Relaxed structures: I4/mcm CuAl2(101) on Pm-3n V3Sb(100)

4 cells of CuAl2(101) on 4 of V3Sb(100), with [1-1-1] along [010]; the film is strained by +3.8% and +0.6% in the plane and −2.1% along its normal. The learned potential PET-MAD placed the film on the substrate, for up to three pairs of terminations. DFT then relaxed up to 6 Å on each side of the interface, with the rest of the substrate held and the rest of the film rigid, and the same atoms of each slab alone.

The interface (56 Al, 28 Cu, 20 Sb and 60 V atoms), relaxed in r2SCAN+rVV10:
164
Lattice="4.8986 0 0 0 19.5943 0 0 0 38.4" pbc="T T F"
Sb 2.443 2.44 7.361
Sb 2.443 7.338 7.361
Sb 2.443 12.237 7.361
Sb 2.443 17.135 7.361
V 1.181 4.887 7.756
V 3.708 4.89 7.759
V 1.181 9.786 7.756
V 3.708 9.788 7.759
V 1.181 14.684 7.756
V 3.708 14.687 7.759
V 1.181 19.583 7.756
V 3.708 19.585 7.759
V 4.894 2.45 8.711
V 4.894 7.348 8.711
V 4.894 12.247 8.711
V 4.894 17.145 8.711
V 2.446 3.661 9.944
V 2.446 8.56 9.944
V 2.446 13.458 9.944
V 2.446 18.357 9.944
V 2.447 1.234 9.95
V 2.447 6.132 9.95
V 2.447 11.031 9.95
V 2.447 15.929 9.95
Sb 4.897 -0.001 10.09
Sb 4.897 4.897 10.09
Sb 4.897 9.796 10.09
Sb 4.897 14.695 10.09
V 4.898 2.447 11.217
V 4.898 7.346 11.217
V 4.898 12.244 11.217
V 4.898 17.143 11.217
V 1.225 0 12.448
V 3.674 0 12.448
Sb 2.449 2.449 12.448
V 1.225 4.899 12.448
V 3.674 4.899 12.448
Sb 2.449 7.348 12.448
V 1.225 9.797 12.448
V 3.674 9.797 12.448
Sb 2.449 12.246 12.448
V 1.225 14.696 12.448
V 3.674 14.696 12.448
Sb 2.449 17.145 12.448
V 4.89 2.45 13.671
V 4.882 7.345 13.666
V 0.014 12.244 13.663
V 0.011 17.144 13.664
V 2.45 1.226 14.867
V 2.398 3.668 14.882
Sb 4.848 4.895 14.897
V 2.393 6.139 14.903
V 2.43 8.557 14.883
Sb 4.887 9.794 14.891
V 2.448 11.022 14.867
V 2.495 13.468 14.867
Sb 0.043 14.689 14.891
V 2.497 15.918 14.858
V 2.463 18.363 14.876
Sb 0.009 19.589 14.899
V 4.826 2.446 16.167
V 4.756 7.342 16.175
V 0.123 12.242 16.177
V 0.072 17.135 16.16
Sb 2.372 2.414 17.289
V 3.525 4.915 17.321
V 1.192 9.879 17.329
Sb 2.601 12.243 17.265
V 1.365 14.648 17.309
Sb 2.53 17.105 17.273
V 1.01 4.843 17.417
Sb 2.251 7.39 17.36
V 3.701 9.733 17.354
V 3.884 14.686 17.401
V 1.213 19.53 17.38
V 3.713 19.58 17.36
V 4.634 7.389 18.527
V 4.794 2.524 18.584
V 0.186 12.327 18.605
V 0.073 17.258 18.569
Cu 2.124 6.036 19.593
Al 2.451 10.643 19.629
Al 0.017 0.105 19.683
Cu 2.468 1.156 19.69
Al 4.511 4.965 19.722
Cu 4.859 9.943 19.703
Al 0.44 14.846 19.671
Cu 2.839 15.877 19.652
Al 2.025 3.6 19.786
Al 2.88 13.457 19.802
Al 2.428 18.33 19.796
Al 1.043 7.956 20.643
Al 4.19 2.543 21.249
Al 3.497 7.262 21.243
Al 4.65 17.183 21.231
Al 0.653 12.379 21.276
Cu 2.806 4.843 21.726
Cu 3.619 19.589 21.731
Cu 1.372 10.012 21.779
Cu 4.487 14.652 21.873
Al 2.103 15.302 22.002
Al 1.274 0.645 22.077
Al 3.802 10.389 22.077
Al 0.406 5.479 22.273
Al 2.463 17.795 23.138
Al 1.429 3.064 23.171
Al 3.575 12.846 23.207
Al 0.157 8.14 23.272
Cu 2.576 8.662 23.427
Cu 3.833 3.773 23.544
Cu 1.159 13.617 23.54
Cu 0.028 18.512 23.482
Al 3.734 1.23 23.879
Al 2.571 6.105 23.866
Al 1.259 11.073 23.918
Al 0.031 15.968 23.897
Al 1.339 0.567 25.034
Al 0.115 5.466 25.034
Al 3.789 10.364 25.034
Al 2.564 15.263 25.034
Cu 0.072 2.854 25.37
Cu 3.746 7.752 25.37
Cu 2.521 12.651 25.37
Cu 1.297 17.549 25.37
Al 2.517 3.571 25.748
Al 1.292 8.469 25.748
Al 0.067 13.368 25.748
Al 3.741 18.267 25.748
Al 3.726 1.179 26.823
Al 2.502 6.077 26.823
Al 1.277 10.976 26.823
Al 0.052 15.874 26.823
Cu 1.274 1.85 27.187
Cu 0.05 6.748 27.187
Cu 3.723 11.647 27.187
Cu 2.499 16.546 27.187
Al 0.004 4.16 27.527
Al 3.678 9.058 27.527
Al 2.453 13.957 27.527
Al 1.228 18.855 27.527
Al 2.504 3.484 28.656
Al 1.279 8.382 28.656
Al 0.054 13.281 28.656
Al 3.728 18.18 28.656
Cu 2.523 0.862 29.022
Cu 1.299 5.76 29.022
Cu 0.074 10.659 29.022
Cu 3.748 15.557 29.022
Al 0.101 1.473 29.399
Al 3.775 6.372 29.399
Al 2.551 11.27 29.399
Al 1.326 16.169 29.399
Al 0.103 4.043 30.438
Al 3.776 8.941 30.438
Al 2.552 13.84 30.438
Al 1.327 18.738 30.438
Cu 2.545 4.683 30.888
Cu 1.32 9.582 30.888
Cu 0.095 14.48 30.888
Cu 3.769 19.379 30.888
Al 2.996 2.248 31.093
Al 1.771 7.146 31.093
Al 0.546 12.045 31.093
Al 4.22 16.944 31.093

The slab of Pm-3n V3Sb(100) alone (20 Sb and 60 V atoms), relaxed in r2SCAN+rVV10:
80
Lattice="4.8986 0 0 0 19.5943 0 0 0 25.6" pbc="T T F"
Sb 2.443 2.44 7.277
Sb 2.443 7.338 7.277
Sb 2.443 12.237 7.277
Sb 2.443 17.135 7.277
V 1.181 4.887 7.672
V 3.708 4.89 7.675
V 1.181 9.786 7.672
V 3.708 9.788 7.675
V 1.181 14.684 7.672
V 3.708 14.687 7.675
V 1.181 19.583 7.672
V 3.708 19.585 7.675
V 4.894 2.45 8.626
V 4.894 7.348 8.626
V 4.894 12.247 8.626
V 4.894 17.145 8.626
V 2.447 1.234 9.866
V 2.446 3.661 9.86
V 2.447 6.132 9.866
V 2.446 8.56 9.86
V 2.447 11.031 9.866
V 2.446 13.458 9.86
V 2.447 15.929 9.866
V 2.446 18.357 9.86
Sb 4.897 -0.001 10.006
Sb 4.897 4.897 10.006
Sb 4.897 9.796 10.006
Sb 4.897 14.695 10.006
V 4.898 2.447 11.132
V 4.898 7.346 11.132
V 4.898 12.244 11.132
V 4.898 17.143 11.132
V 1.225 0 12.364
V 3.674 0 12.364
Sb 2.449 2.449 12.364
V 1.225 4.899 12.364
V 3.674 4.899 12.364
Sb 2.449 7.348 12.364
V 1.225 9.797 12.364
V 3.674 9.797 12.364
Sb 2.449 12.246 12.364
V 1.225 14.696 12.364
V 3.674 14.696 12.364
Sb 2.449 17.145 12.364
V 0 2.432 13.591
V 0 7.36 13.593
V 0 12.23 13.593
V 0 17.16 13.591
Sb 0 4.896 14.727
Sb 0 14.696 14.727
Sb 0 -0.001 14.755
V 2.449 1.265 14.835
V 2.45 8.528 14.837
Sb 0 9.795 14.754
V 2.449 11.063 14.836
V 2.449 18.326 14.836
V 2.45 3.627 14.88
V 2.449 6.166 14.881
V 2.45 13.424 14.882
V 2.45 15.964 14.879
V 0 2.505 16.158
V 0 7.286 16.158
V 0.001 12.306 16.157
V 0 17.087 16.159
V 1.131 4.895 17.117
V 3.768 4.896 17.117
V 1.208 9.795 17.113
V 3.691 9.795 17.113
V 1.131 14.692 17.117
V 3.768 14.692 17.117
V 1.208 19.59 17.115
V 3.691 19.59 17.115
Sb 2.45 2.481 17.497
Sb 2.449 7.311 17.502
Sb 2.45 12.278 17.503
Sb 2.45 17.104 17.5
V 0 1.538 18.443
V 0 18.044 18.441
V 4.898 8.273 18.453
V 0.001 11.317 18.452

The strained slab of I4/mcm CuAl2(101) alone (56 Al and 28 Cu atoms), relaxed in r2SCAN+rVV10:
84
Lattice="4.8986 0 0 0 19.5943 0 0 0 25.6" pbc="T T F"
Al 0.021 0.791 7.052
Al 3.695 5.69 7.052
Al 2.47 10.588 7.052
Al 1.246 15.487 7.052
Cu 2.445 0.892 7.32
Cu 1.221 5.791 7.32
Cu 4.894 10.688 7.32
Cu 3.67 15.587 7.32
Al 1.25 3.197 7.706
Al 0.025 8.095 7.706
Al 3.7 12.994 7.706
Al 2.475 17.893 7.706
Al 3.72 2.514 8.804
Al 2.496 7.413 8.804
Al 1.27 12.311 8.804
Al 0.046 17.21 8.804
Cu 2.541 4.79 9.146
Cu 1.316 9.688 9.146
Cu 0.092 14.587 9.146
Cu 3.766 19.485 9.146
Al 1.323 0.556 9.526
Al 0.098 5.455 9.526
Al 3.772 10.353 9.525
Al 2.547 15.252 9.526
Al 1.303 3.093 10.611
Al 0.079 7.992 10.611
Al 3.753 12.89 10.611
Al 2.528 17.789 10.611
Cu 3.74 3.77 10.985
Cu 2.515 8.669 10.985
Cu 1.29 13.567 10.985
Cu 0.066 18.466 10.985
Al 3.713 1.167 11.308
Al 2.489 6.066 11.308
Al 1.264 10.964 11.308
Al 0.039 15.863 11.308
Al 1.343 0.51 12.456
Al 0.118 5.408 12.456
Al 3.792 10.307 12.456
Al 2.567 15.205 12.456
Cu 0.075 2.796 12.792
Cu 3.749 7.695 12.792
Cu 2.525 12.593 12.792
Cu 1.3 17.492 12.792
Al 2.52 3.513 13.17
Al 1.295 8.412 13.17
Al 0.07 13.31 13.17
Al 3.744 18.209 13.17
Al 3.73 1.121 14.245
Al 2.505 6.02 14.245
Al 1.28 10.918 14.245
Al 0.056 15.817 14.245
Cu 1.277 1.792 14.609
Cu 0.053 6.691 14.609
Cu 3.727 11.59 14.609
Cu 2.502 16.488 14.609
Al 0.007 4.102 14.949
Al 3.681 9.001 14.949
Al 2.456 13.899 14.949
Al 1.232 18.798 14.949
Al 2.507 3.426 16.078
Al 1.282 8.325 16.078
Al 0.058 13.223 16.078
Al 3.732 18.122 16.078
Cu 2.527 0.804 16.444
Cu 1.302 5.703 16.444
Cu 0.077 10.601 16.444
Cu 3.751 15.5 16.444
Al 0.105 1.416 16.821
Al 3.779 6.314 16.821
Al 2.554 11.213 16.821
Al 1.329 16.112 16.821
Al 0.106 3.985 17.86
Al 3.78 8.884 17.86
Al 2.555 13.782 17.86
Al 1.331 18.681 17.86
Cu 2.548 4.626 18.31
Cu 1.323 9.524 18.31
Cu 0.099 14.423 18.31
Cu 3.772 19.321 18.31
Al 2.999 2.191 18.515
Al 1.774 7.089 18.515
Al 0.549 11.988 18.515
Al 4.223 16.886 18.515

The interface (56 Al, 28 Cu, 20 Sb and 60 V atoms), relaxed in r2SCAN+rVV10:
164
Lattice="4.8986 0 0 0 19.5943 0 0 0 38.4" pbc="T T F"
V 4.87 2.449 7.169
V 4.87 7.348 7.169
V 4.87 12.246 7.169
V 4.87 17.145 7.169
Sb 4.898 -0.001 8.094
Sb 4.898 4.898 8.094
Sb 4.898 9.797 8.094
Sb 4.898 14.695 8.094
V 2.447 3.545 8.248
V 2.447 8.444 8.248
V 2.447 13.342 8.248
V 2.447 18.241 8.248
V 2.448 1.35 8.257
V 2.448 6.248 8.257
V 2.448 11.147 8.257
V 2.448 16.046 8.257
V 0.002 2.45 9.37
V 0.002 7.349 9.37
V 0.002 12.247 9.37
V 0.002 17.146 9.37
V 1.22 0 10.632
V 3.683 0.002 10.631
V 1.22 4.899 10.632
V 3.683 4.9 10.631
V 1.22 9.797 10.632
V 3.683 9.799 10.631
V 1.22 14.696 10.632
V 3.683 14.697 10.631
Sb 2.452 2.45 10.704
Sb 2.452 7.349 10.704
Sb 2.452 12.247 10.704
Sb 2.452 17.146 10.704
V 0.003 2.45 11.893
V 0.003 7.348 11.893
V 0.003 12.247 11.893
V 0.003 17.146 11.893
Sb 0 0 13.094
V 2.449 1.225 13.094
V 2.449 3.674 13.094
Sb 0 4.899 13.094
V 2.449 6.123 13.094
V 2.449 8.572 13.094
Sb 0 9.797 13.094
V 2.449 11.022 13.094
V 2.449 13.471 13.094
Sb 0 14.696 13.094
V 2.449 15.92 13.094
V 2.449 18.37 13.094
V 4.836 2.445 14.325
V 4.896 7.347 14.321
V 0.068 12.245 14.341
V 0.011 17.143 14.335
V 3.646 0.009 15.508
Sb 2.374 2.454 15.511
V 3.583 4.897 15.458
Sb 2.45 7.377 15.5
V 1.301 9.823 15.489
Sb 2.527 12.261 15.511
V 1.265 14.696 15.523
Sb 2.462 17.148 15.512
V 1.184 19.583 15.545
V 1.14 4.914 15.557
V 3.758 9.811 15.571
V 3.733 14.705 15.556
V 4.818 2.464 16.801
V 4.88 7.356 16.803
V 0.008 17.13 16.835
V 0.103 12.234 16.921
V 2.127 6.079 17.786
V 2.401 1.225 17.905
V 2.185 3.637 17.947
Sb 4.583 4.941 17.94
V 2.747 10.976 17.855
V 2.585 13.474 17.916
V 2.519 15.921 17.915
V 2.37 18.366 17.909
V 2.66 8.514 17.99
Sb 0.28 9.767 17.965
Sb 0.104 14.665 17.987
Sb 4.816 19.579 17.961
Al 4.461 2.421 19.55
Cu 0.501 7.487 19.629
Al 0.51 17.069 19.606
Al 1.475 12.056 19.835
Cu 3.925 12.271 19.936
Al 2.988 6.957 20.027
Cu 2.951 17.183 20.129
Cu 1.999 2.468 20.157
Al 1.018 4.765 20.36
Al 3.778 9.679 20.413
Al 2.804 14.594 20.404
Al 1.906 19.5 20.371
Al 3.413 4.048 21.569
Al 1.427 8.836 21.569
Al 0.36 13.777 21.604
Al 4.401 18.727 21.576
Cu 0.396 11.177 21.833
Cu 4.287 16.104 21.819
Cu 3.193 1.398 21.899
Cu 1.879 6.298 22.019
Al 0.703 2.048 22.242
Al 4.365 6.903 22.281
Al 2.901 11.9 22.309
Al 1.813 16.774 22.313
Al 4.151 9.449 23.341
Al 0.648 4.529 23.391
Al 2.996 14.414 23.363
Al 1.849 19.282 23.376
Cu 1.704 10.169 23.723
Cu 0.536 15.077 23.743
Cu 4.282 0.372 23.75
Cu 3.075 5.232 23.772
Al 4.23 17.364 24.042
Al 3.018 2.649 24.071
Al 1.746 7.567 24.114
Al 0.502 12.462 24.056
Al 0.611 2.002 25.232
Al 4.285 6.901 25.232
Al 3.06 11.799 25.232
Al 1.835 16.698 25.232
Cu 4.242 4.289 25.569
Cu 3.017 9.187 25.569
Cu 1.793 14.086 25.569
Cu 0.568 18.985 25.569
Al 3.013 0.107 25.947
Al 1.788 5.006 25.947
Al 0.563 9.905 25.947
Al 4.237 14.803 25.947
Al 2.998 2.614 27.021
Al 1.773 7.512 27.021
Al 0.548 12.411 27.021
Al 4.222 17.31 27.021
Cu 0.545 3.285 27.386
Cu 4.219 8.184 27.386
Cu 2.995 13.082 27.386
Cu 1.77 17.981 27.386
Al 0.499 0.696 27.726
Al 4.173 5.595 27.726
Al 2.949 10.493 27.726
Al 1.724 15.392 27.726
Al 3 0.02 28.855
Al 1.775 4.919 28.855
Al 0.55 9.818 28.855
Al 4.224 14.716 28.855
Cu 1.795 2.297 29.22
Cu 0.57 7.195 29.22
Cu 4.244 12.094 29.22
Cu 3.019 16.992 29.22
Al 4.271 2.909 29.598
Al 3.046 7.807 29.598
Al 1.822 12.706 29.598
Al 0.597 17.604 29.598
Al 0.599 0.579 30.637
Al 4.272 5.478 30.637
Al 3.048 10.376 30.637
Al 1.823 15.275 30.637
Cu 3.04 1.22 31.086
Cu 1.816 6.118 31.086
Cu 0.591 11.017 31.086
Cu 4.265 15.915 31.086
Al 2.267 3.683 31.291
Al 1.042 8.582 31.291
Al 4.716 13.48 31.291
Al 3.491 18.379 31.291
